Relaxed structures: Im-3m Li(110) on I4/mcm V5Si3(101)

12 cells of Li(110) on 2 of V5Si3(101), with [1-10] along [010]; the film is strained by +0.3% and −4.9% in the plane and +0.8% along its normal. The learned potential PET-MAD placed the film on the substrate, for up to three pairs of terminations. DFT then relaxed up to 6 Å on each side of the interface, with the rest of the substrate held and the rest of the film rigid, and the same atoms of each slab alone.

The interface (Li60Si36V60), relaxed in r2SCAN+rVV10:
156
Lattice="-6.2237 6.9644 0 -7.7932 -6.9644 0 0 0 35.84" pbc="T T F"
V -8.282 -4.001 6.574
V -7.497 2.963 6.574
Si -10.568 -3.152 6.766
Si -3.56 -3.152 6.766
Si -11.204 0.444 6.77
Si -4.196 0.444 6.77
V -7.421 -6.434 6.951
V -9.227 -1.072 7.031
V -2.218 -1.072 7.031
V -6.636 0.53 6.951
Si -6.976 -2.038 7.208
Si -6.191 4.926 7.208
V -5.834 -4.268 7.308
V -5.049 2.697 7.308
V -9.174 1.509 7.726
V -2.166 1.509 7.726
V -11.8 -1.522 8.237
V -4.791 -1.522 8.237
Si -7.813 -4.914 8.851
V -9.02 -2.743 8.866
Si -7.028 2.05 8.851
V -8.235 4.221 8.866
V -7.376 -0.348 8.978
Si -10.44 3.165 9.047
Si -3.432 3.165 9.047
V -6.592 6.616 8.978
V -11.817 1.045 9.23
V -4.808 1.045 9.23
Si -9.859 -0.47 9.436
Si -2.85 -0.47 9.436
V -6.49 -3.02 9.738
V -5.706 3.944 9.738
V -9.028 1.638 10.447
V -2.019 1.638 10.447
Si -12.705 -0.916 10.764
Si -5.696 -0.916 10.764
V -10.728 -2.381 11.04
V -3.72 -2.381 11.04
Si -5.046 -4.487 11.146
V -8.146 -1.03 11.134
Si -4.261 2.477 11.146
V -7.361 5.934 11.134
V -7.307 -5.597 11.273
V -6.522 1.367 11.273
Si -8.551 -3.459 11.48
Si -7.766 3.506 11.48
V -10.727 0.125 11.864
V -3.719 0.125 11.864
V -6.374 -2.881 12.488
V -5.59 4.083 12.488
Si -8.559 0.676 12.922
Si -1.548 0.675 12.916
V -9.799 2.835 13.105
V -2.786 2.832 13.104
V -8.947 -1.752 13.226
Si -12.05 1.729 13.232
Si -5.037 1.727 13.233
V -8.178 5.215 13.224
V -13.37 -0.382 13.326
V -6.364 -0.383 13.323
Si -11.395 -1.852 13.602
Si -4.399 -1.855 13.618
V -8.07 -4.4 13.938
V -7.272 2.561 13.931
V -10.617 0.255 14.644
V -3.605 0.253 14.635
Si -7.25 -2.298 14.938
Si -6.477 4.67 14.931
V -5.289 -3.813 15.167
V -4.504 3.152 15.168
Si -6.666 -5.914 15.336
Si -5.86 1.02 15.34
V -9.721 -2.432 15.366
V -2.723 -2.401 15.403
V -8.053 -0.036 15.503
V -1.065 -0.035 15.493
Si -9.282 2.15 15.511
Si -2.29 2.128 15.558
V -5.302 -1.257 16.137
V -12.311 -1.213 16.067
V -7.955 -4.288 16.647
V -7.135 2.674 16.594
Si -10.153 -0.763 17.122
V -11.294 1.457 17.109
V -4.325 1.581 17.14
Si -3.161 -0.696 17.181
V -7.925 -1.692 17.379
V -9.671 3.625 17.446
V -7.169 5.323 17.366
V -10.503 -3.312 17.457
Si -7.388 -6.555 17.614
Si -5.918 -3.225 17.567
Si -5.16 3.871 17.563
Si -6.536 0.376 17.656
V -8.848 1.184 17.752
V -1.89 1.28 17.919
Li -12.083 -1.045 18.977
Li -6.949 3.166 19.288
Li -6.622 -4.903 19.432
Li -5.893 -1.774 19.536
Li -4.089 0.346 19.536
Li -8.766 -3.543 19.611
Li -9.488 -0.834 19.727
Li -2.731 -1.943 19.777
Li -10.188 2.317 19.834
Li -3.99 3.115 19.787
Li -0.579 -0.162 20.008
Li -7.079 0.649 20.102
Li -2.428 1.635 21.685
Li -11.091 0.471 21.991
Li -8.206 2.915 22.045
Li -5.648 5.085 22.018
Li -7.624 -2.726 22.12
Li -4.88 -3.44 22.241
Li -10.554 -2.428 22.191
Li -5.172 -0.606 22.238
Li -7.514 -5.636 22.334
Li -5.362 2.182 22.291
Li -2.315 -1.126 22.41
Li -8.226 0.057 22.44
Li -6.208 -4.645 24.697
Li -9.063 -4.065 24.697
Li -3.61 -2.324 24.697
Li -6.465 -1.743 24.697
Li -9.32 -1.163 24.697
Li -12.175 -0.583 24.697
Li -1.012 -0.002 24.697
Li -3.867 0.578 24.697
Li -6.722 1.159 24.697
Li -9.577 1.739 24.697
Li -4.124 3.48 24.697
Li -6.979 4.06 24.697
Li -7.501 -5.807 27.122
Li -4.903 -3.486 27.122
Li -7.758 -2.905 27.122
Li -10.612 -2.325 27.122
Li -2.305 -1.164 27.122
Li -5.16 -0.584 27.122
Li -8.015 -0.003 27.122
Li -10.87 0.577 27.122
Li -2.562 1.738 27.122
Li -5.417 2.318 27.122
Li -8.272 2.898 27.122
Li -5.674 5.22 27.122
Li -6.209 -4.638 29.489
Li -9.064 -4.058 29.489
Li -3.611 -2.317 29.489
Li -6.466 -1.737 29.489
Li -9.321 -1.156 29.489
Li -12.176 -0.576 29.489
Li -1.014 0.005 29.489
Li -3.868 0.585 29.489
Li -6.723 1.165 29.489
Li -9.578 1.746 29.489
Li -4.125 3.487 29.489
Li -6.98 4.067 29.489

The strained slab of Im-3m Li(110) alone (Li60), relaxed in r2SCAN+rVV10:
60
Lattice="-6.2237 6.9644 0 -7.7932 -6.9644 0 0 0 23.04" pbc="T T F"
Li -6.208 -4.65 6.664
Li -9.063 -4.07 6.664
Li -3.61 -2.329 6.664
Li -6.465 -1.748 6.664
Li -9.32 -1.168 6.664
Li -12.175 -0.588 6.664
Li -1.012 -0.007 6.664
Li -3.867 0.573 6.664
Li -6.722 1.154 6.664
Li -9.577 1.734 6.664
Li -4.124 3.475 6.664
Li -6.979 4.055 6.664
Li -7.501 -5.817 9.061
Li -4.903 -3.496 9.061
Li -7.758 -2.915 9.061
Li -10.613 -2.335 9.061
Li -2.305 -1.174 9.061
Li -5.16 -0.594 9.061
Li -8.015 -0.013 9.061
Li -10.87 0.567 9.061
Li -2.562 1.728 9.061
Li -5.417 2.308 9.061
Li -8.272 2.888 9.061
Li -5.674 5.21 9.061
Li -6.206 -4.657 11.517
Li -9.061 -4.077 11.517
Li -3.609 -2.335 11.517
Li -6.463 -1.755 11.517
Li -9.318 -1.175 11.517
Li -12.173 -0.594 11.517
Li -1.011 -0.014 11.517
Li -3.866 0.566 11.517
Li -6.721 1.147 11.517
Li -9.575 1.727 11.517
Li -4.123 3.468 11.517
Li -6.978 4.049 11.517
Li -7.499 -5.819 13.942
Li -4.901 -3.498 13.942
Li -7.756 -2.917 13.942
Li -10.611 -2.337 13.942
Li -2.304 -1.176 13.942
Li -5.158 -0.596 13.942
Li -8.013 -0.015 13.942
Li -10.868 0.565 13.942
Li -2.561 1.726 13.942
Li -5.416 2.306 13.942
Li -8.27 2.887 13.942
Li -5.673 5.208 13.942
Li -6.208 -4.65 16.309
Li -9.062 -4.07 16.309
Li -3.61 -2.329 16.309
Li -6.465 -1.748 16.309
Li -9.319 -1.168 16.309
Li -12.174 -0.588 16.309
Li -1.012 -0.007 16.309
Li -3.867 0.573 16.309
Li -6.722 1.153 16.309
Li -9.576 1.734 16.309
Li -4.124 3.475 16.309
Li -6.979 4.055 16.309

The interface (Li60Si36V60), relaxed in r2SCAN+rVV10:
156
Lattice="-6.2237 6.9644 0 -7.7932 -6.9644 0 0 0 38.4" pbc="T T F"
V -12.106 -1.633 7.604
V -5.097 -1.633 7.604
V -8.19 -4.049 8.146
V -7.405 2.916 8.146
Si -11.193 0.532 8.253
Si -4.185 0.532 8.253
Si -10.498 -3.228 8.376
Si -9.714 3.736 8.376
V -7.388 -6.491 8.603
V -6.604 0.473 8.603
V -9.318 -1.037 8.677
V -2.31 -1.037 8.677
V -5.819 -4.168 8.91
V -5.034 2.797 8.91
Si -7.077 -2.013 8.974
Si -6.292 4.952 8.974
V -9.167 1.495 9.396
V -2.159 1.495 9.396
V -11.813 -1.503 9.897
V -4.804 -1.503 9.897
Si -7.796 -4.89 10.455
Si -7.011 2.075 10.455
V -9.041 -2.736 10.568
V -8.257 4.229 10.568
V -7.396 -0.313 10.687
V -0.387 -0.313 10.687
Si -10.458 3.169 10.694
Si -3.45 3.169 10.694
V -11.812 1.055 10.847
V -4.803 1.055 10.847
Si -9.867 -0.459 11.115
Si -2.859 -0.459 11.115
V -6.517 -3.021 11.436
V -5.733 3.944 11.436
V -9.02 1.651 12.096
V -2.011 1.651 12.096
Si -12.706 -0.915 12.432
Si -5.698 -0.915 12.432
V -10.73 -2.393 12.705
V -3.721 -2.393 12.705
Si -5.047 -4.51 12.795
V -8.158 -1.028 12.795
V -1.15 -1.028 12.795
Si -4.262 2.455 12.795
V -7.301 -5.592 12.901
V -6.516 1.372 12.901
Si -8.551 -3.459 13.147
Si -7.766 3.506 13.147
V -10.727 0.125 13.531
V -3.719 0.125 13.531
V -6.374 -2.881 14.155
V -5.59 4.083 14.155
Si -1.546 0.697 14.547
Si -8.564 0.686 14.562
V -9.804 2.837 14.773
V -2.799 2.838 14.783
V -8.965 -1.737 14.89
V -1.957 -1.728 14.874
Si -12.053 1.748 14.899
Si -5.049 1.739 14.896
V -13.376 -0.363 14.977
V -6.376 -0.374 14.982
Si -11.411 -1.852 15.279
Si -4.401 -1.851 15.267
V -8.085 -4.405 15.609
V -7.299 2.543 15.602
V -10.603 0.265 16.286
V -3.59 0.27 16.273
Si -6.45 4.661 16.523
Si -7.243 -2.296 16.566
V -5.283 -3.822 16.9
V -4.502 3.125 16.892
Si -6.666 -5.927 17.002
V -9.734 -2.433 17.037
Si -5.881 1.01 17.002
V -8.938 4.535 17.014
V -8.082 -0.066 17.11
V -1.059 -0.063 17.055
Si -9.284 2.123 17.291
Si -2.272 2.117 17.332
V -5.26 -1.278 17.75
V -12.32 -1.257 17.765
V -7.832 -4.189 18.298
V -7.076 2.747 18.257
Si -10.108 -0.67 18.719
Si -3.035 -0.628 18.681
V -11.356 1.443 18.809
V -4.381 1.473 18.817
V -7.095 5.138 18.934
V -7.945 -1.861 19.03
V -10.414 -3.168 19.13
V -9.531 3.805 19.107
Si -7.434 -6.597 19.185
Si -6.596 0.316 19.215
Si -5.07 3.778 19.338
Si -5.771 -3.184 19.384
Li -8.797 1.199 19.747
Li -1.817 1.276 19.817
Li -4.694 -0.9 20.582
Li -12.385 -1.114 20.769
Li -6.93 -4.977 21.001
Li -7.189 3.338 21.061
Li -1.985 -0.755 21.288
Li -9.695 -0.676 21.264
Li -4.244 2.49 21.439
Li -6.805 -2.204 21.55
Li -10.484 2.764 21.477
Li -9.236 -3.539 21.669
Li -6.868 0.636 21.693
Li -6.184 5.112 23.501
Li -8.146 -5.776 23.647
Li -2.92 -2.297 23.606
Li -11.444 0.255 23.636
Li -3.192 0.961 23.649
Li -8.811 1.726 23.678
Li -11.129 -2.807 23.811
Li -8.398 -1.289 23.81
Li -5.476 -0.808 23.815
Li -5.888 -3.737 23.908
Li -5.97 2.178 23.973
Li -6.77 -5.121 26.251
Li -9.624 -4.54 26.251
Li -4.172 -2.799 26.251
Li -7.027 -2.219 26.251
Li -9.882 -1.638 26.251
Li -12.736 -1.058 26.251
Li -1.574 -0.478 26.251
Li -4.429 0.103 26.251
Li -7.284 0.683 26.251
Li -10.139 1.263 26.251
Li -4.686 3.005 26.251
Li -7.541 3.585 26.251
Li -8.062 -6.283 28.675
Li -5.465 -3.961 28.675
Li -8.32 -3.381 28.675
Li -11.174 -2.8 28.675
Li -2.867 -1.64 28.675
Li -5.722 -1.059 28.675
Li -8.577 -0.479 28.675
Li -11.431 0.102 28.675
Li -3.124 1.262 28.675
Li -5.979 1.843 28.675
Li -8.834 2.423 28.675
Li -6.236 4.744 28.675
Li -6.771 -5.114 31.043
Li -9.626 -4.533 31.043
Li -4.173 -2.792 31.043
Li -7.028 -2.212 31.043
Li -9.883 -1.632 31.043
Li -12.738 -1.051 31.043
Li -1.575 -0.471 31.043
Li -4.43 0.109 31.043
Li -7.285 0.69 31.043
Li -10.14 1.27 31.043
Li -4.687 3.011 31.043
Li -7.542 3.592 31.043

The interface (Li60Si36V60), relaxed in r2SCAN+rVV10:
156
Lattice="-6.2237 6.9644 0 -7.7932 -6.9644 0 0 0 35.84" pbc="T T F"
Si -11.258 0.454 6.573
Si -4.25 0.454 6.573
Si -10.499 -3.182 6.698
Si -9.714 3.783 6.698
V -7.453 -6.593 6.825
V -6.668 0.372 6.825
V -9.26 -0.981 6.87
V -2.252 -0.981 6.87
V -5.781 -4.259 7.113
V -4.996 2.705 7.113
Si -7.049 -2.11 7.159
Si -6.264 4.855 7.159
V -9.212 1.423 7.583
V -2.204 1.423 7.583
V -11.825 -1.503 8.062
V -4.817 -1.503 8.062
Si -7.818 -4.881 8.603
Si -7.033 2.083 8.603
V -9.019 -2.71 8.779
V -7.37 -0.326 8.846
V -8.235 4.254 8.779
V -6.585 6.638 8.846
Si -10.443 3.171 8.884
Si -3.435 3.171 8.884
V -11.821 1.065 9.034
V -4.813 1.065 9.034
Si -9.872 -0.467 9.294
Si -2.864 -0.467 9.294
V -6.503 -3.03 9.598
V -5.719 3.934 9.598
V -9.023 1.644 10.275
V -2.015 1.644 10.275
Si -12.698 -0.913 10.606
Si -5.69 -0.913 10.606
V -10.727 -2.385 10.879
V -3.719 -2.385 10.879
Si -5.043 -4.495 10.986
V -8.144 -1.033 10.981
Si -4.259 2.469 10.986
V -7.359 5.931 10.981
V -7.304 -5.591 11.098
V -6.519 1.374 11.098
Si -8.548 -3.457 11.318
Si -7.764 3.507 11.318
V -10.727 0.125 11.706
V -3.719 0.125 11.706
V -6.374 -2.881 12.33
V -5.59 4.083 12.33
Si -8.551 0.702 12.714
Si -1.542 0.702 12.714
V -9.8 2.842 12.963
V -2.8 2.845 12.959
V -8.964 -1.733 13.051
V -1.951 -1.734 13.06
Si -12.054 1.743 13.067
Si -5.047 1.744 13.073
V -13.38 -0.355 13.155
V -6.366 -0.357 13.152
Si -11.41 -1.838 13.445
Si -4.398 -1.848 13.45
V -8.079 -4.402 13.765
V -7.294 2.554 13.781
V -10.601 0.275 14.443
V -3.591 0.258 14.432
Si -7.259 -2.29 14.739
Si -6.482 4.667 14.744
V -5.294 -3.809 15.011
V -4.519 3.159 15.027
Si -6.661 -5.908 15.167
V -9.717 -2.442 15.18
Si -5.865 1.052 15.182
V -8.924 4.525 15.192
V -8.071 -0.022 15.292
V -1.062 -0.019 15.299
Si -9.301 2.15 15.445
Si -2.323 2.13 15.435
V -12.358 -1.226 15.94
V -5.305 -1.241 15.925
V -7.954 -4.234 16.436
V -7.139 2.701 16.518
Si -10.102 -0.756 16.889
Si -3.014 -0.763 16.894
V -11.328 1.443 16.978
V -4.332 1.382 17.038
V -7.857 -1.717 17.173
V -6.949 5.288 17.192
V -10.439 -3.251 17.348
Si -6.66 0.412 17.432
V -9.735 3.686 17.389
Si -7.416 -6.429 17.491
Si -5.945 -3.225 17.561
Si -5.093 3.685 17.584
V -8.945 1.217 17.75
V -1.963 1.269 17.783
V -12.116 -1.105 18.31
V -4.986 -1.055 18.284
Li -8.091 -3.749 19.269
Li -6.158 1.869 19.324
Li -2.556 -1.477 19.52
Li -9.721 -1.007 19.498
Li -11.556 1.408 19.613
Li -3.497 3.522 19.804
Li -6.294 4.383 19.804
Li -7.19 -0.586 19.851
Li -0.27 0.271 19.943
Li -3.633 0.978 19.932
Li -5.163 -3.005 20.026
Li -8.805 2.704 20.017
Li -9.445 -4.843 21.872
Li -12.559 -1.282 21.872
Li -4.624 -0.524 21.887
Li -10.028 0.807 21.956
Li -6.978 -2.443 22.22
Li -9.812 -2.046 22.219
Li -7.234 0.698 22.239
Li -6.599 -5.299 22.319
Li -1.664 -0.7 22.271
Li -4.623 2.583 22.344
Li -7.307 3.498 22.356
Li -3.955 -3.246 22.453
Li -7.972 -6.558 24.697
Li -5.375 -4.237 24.697
Li -8.229 -3.657 24.697
Li -11.084 -3.076 24.697
Li -2.777 -1.915 24.697
Li -5.632 -1.335 24.697
Li -8.486 -0.755 24.697
Li -11.341 -0.174 24.697
Li -3.034 0.986 24.697
Li -5.889 1.567 24.697
Li -8.743 2.147 24.697
Li -6.146 4.469 24.697
Li -6.667 -5.399 27.122
Li -9.522 -4.819 27.122
Li -4.07 -3.078 27.122
Li -6.924 -2.497 27.122
Li -9.779 -1.917 27.122
Li -12.634 -1.336 27.122
Li -1.472 -0.756 27.122
Li -4.327 -0.176 27.122
Li -7.181 0.405 27.122
Li -10.036 0.985 27.122
Li -4.584 2.726 27.122
Li -7.438 3.307 27.122
Li -7.973 -6.552 29.49
Li -5.376 -4.23 29.49
Li -8.231 -3.65 29.49
Li -11.085 -3.069 29.49
Li -2.778 -1.909 29.49
Li -5.633 -1.328 29.49
Li -8.488 -0.748 29.49
Li -11.342 -0.168 29.49
Li -3.035 0.993 29.49
Li -5.89 1.573 29.49
Li -8.745 2.154 29.49
Li -6.147 4.475 29.49
